Relaxed surfaces of CaAs2O6 (C2/c)

Miller indices refer to the conventional cell with roughly a = 12.9 Å, b = 9.1 Å, c = 10.8 Å, beta = 118.5°. A slab's termination, or an adsorbate's site, needn't be the most stable one. Unless it was free, the lattice is the bulk crystal's, which may come from another functional.

A (11-1) slab (16 As, 8 Ca and 48 O atoms), relaxed in r2SCAN with the first 42 atoms held:
72
Lattice="7.9767 0 0 -1.9076 10.5953 0 0 0 31.3078" pbc="T T F"
As 7.129 2.901 11.767
O 3.273 7.323 11.915
O 0.678 3.729 11.98
Ca 4.657 5.602 12.175
O 7.566 1.312 12.391
O 5.964 3.606 12.715
O 1.057 8.884 12.761
O 2.972 4.316 13.238
As 1.335 4.455 13.436
O 5.739 9.389 13.407
Ca 4.177 2.359 13.559
Ca -0.766 7.656 13.559
As 7.019 0.263 13.683
O 0.707 5.924 13.711
O 5.382 0.402 13.881
O 2.389 1.112 14.404
O 5.389 6.429 14.358
O 0.788 3.405 14.728
Ca 1.789 9.711 14.944
O 7.676 0.989 15.139
O 3.173 7.99 15.204
As 1.225 1.817 15.352
As 4.419 7.023 15.566
O -0.198 8.598 15.603
O 4.42 3.108 15.697
O 3.753 5.703 16.499
O 5.385 7.808 16.813
As 4.501 4.172 16.919
O 1.447 1.943 16.95
As -0.902 8.203 17.048
O 2.153 10.431 17.016
O 6.192 4.566 17.154
O -0.153 6.671 17.467
O -0.821 9.266 18.269
O 3.798 3.776 18.363
As -0.82 5.351 18.401
As 2.375 10.557 18.615
O 5.808 0.79 18.827
O 0.426 4.384 18.762
Ca 1.811 2.663 19.023
O 2.812 8.969 19.239
O 3.118 0.667 19.562
O 0.647 9.173 7.724
O 0.165 0.16 8.093
Ca 6.598 1.598 8.366
As -0.49 9.83 8.651
O 4.577 0.997 8.81
O -0.889 5.966 8.904
O -1.278 8.681 9.754
O 2.108 0.293 9.94
As -0.705 7.055 10.075
As 3.799 0.549 10.191
O 6.905 2.789 10.162
O 1.022 7.286 10.443
O 2.587 9.56 10.559
O 3.956 1.576 11.458
O 6.532 6.712 11.547
As 1.981 8.247 11.535
O 6.166 6.034 19.515
O 0.117 1.417 20.162
As 6.434 1.604 20.27
O 5.856 3.139 20.361
Ca 4.519 4.962 20.351
Ca -0.689 9.825 20.374
O 3.061 6.596 20.591
As 2.291 8.049 20.662
O 0.657 8.066 20.723
O 5.44 9.165 21.349
O 5.739 0.789 21.614
O 2.788 8.961 22.058
As 4.317 9.807 22.374
O 4.508 10.029 23.95

A (001) slab (16 As, 8 Ca and 48 O atoms), relaxed in r2SCAN with the first 40 atoms held:
72
Lattice="7.9767 0 0 -2.8462 7.4517 0 0 0 34.0254" pbc="T T F"
O 6.801 1.719 11.801
O -1.53 5.472 11.911
O 4.235 3.922 12.378
O 2.119 1.324 12.52
O 0.908 6.522 12.697
As 5.481 4.636 13.124
Ca 0.296 2.542 13.333
As 3.088 0.448 13.542
O 4.814 6.014 13.969
O 6.451 3.76 14.146
O 4.334 1.162 14.288
O -0.723 7.064 14.756
O 1.768 3.365 14.865
O -0.271 1.035 15.004
As -2.414 7.004 15.211
Ca 5.719 2.08 15.767
As 2.396 3.692 16.324
O 4.033 3.564 16.53
O 5.482 6.3 16.67
O 1.85 5.292 16.779
O 5.355 0.46 17.246
O -0.951 3.363 17.388
O 1.739 2.639 17.566
As 2.286 6.492 17.992
Ca 5.238 4.631 18.201
As 0.214 2.77 18.41
O 0.761 6.623 18.837
O 3.451 5.899 19.014
O -0.008 1.351 19.156
O 0.651 3.971 19.624
O 4.995 2.963 19.733
O -1.533 5.699 19.873
As 0.104 5.571 20.079
Ca 4.758 7.182 20.636
As 4.914 2.259 21.192
O 5.617 0.776 21.398
O 0.732 5.898 21.538
O 3.224 2.199 21.647
O 1.012 0.649 22.115
O 4.026 5.503 22.257
O 1.38 0.84 7.188
O 2.551 6.702 7.869
Ca 3.47 0.259 8.431
As 0.584 0.724 8.617
O 5.213 6.477 8.706
O 7.047 1.555 8.962
As 3.541 5.999 8.98
O 3.47 4.399 9.263
O 1.67 1.155 9.797
O 4.575 1.582 10.009
O 0.309 6.09 9.955
As 6.119 1.162 10.441
O 3.326 6.865 10.52
Ca 2.852 2.936 10.892
As 0.172 5.505 11.467
O 0.894 4.036 11.702
O 5.656 3.239 22.436
As 2.257 1.38 22.862
Ca 2.211 6.695 23.067
As 4.954 4.594 23.288
O 1.575 2.712 23.743
O 3.223 0.456 23.855
O -1.761 5.307 24.017
O 3.971 3.792 24.464
O 6.379 0.206 24.65
O 1.554 5.206 24.748
As 2.287 3.729 25.038
Ca -0.432 6.309 25.345
As 7.467 1.128 25.456
O -0.783 2.683 25.782
O 0.827 0.316 25.963
O 2.309 3.068 26.496
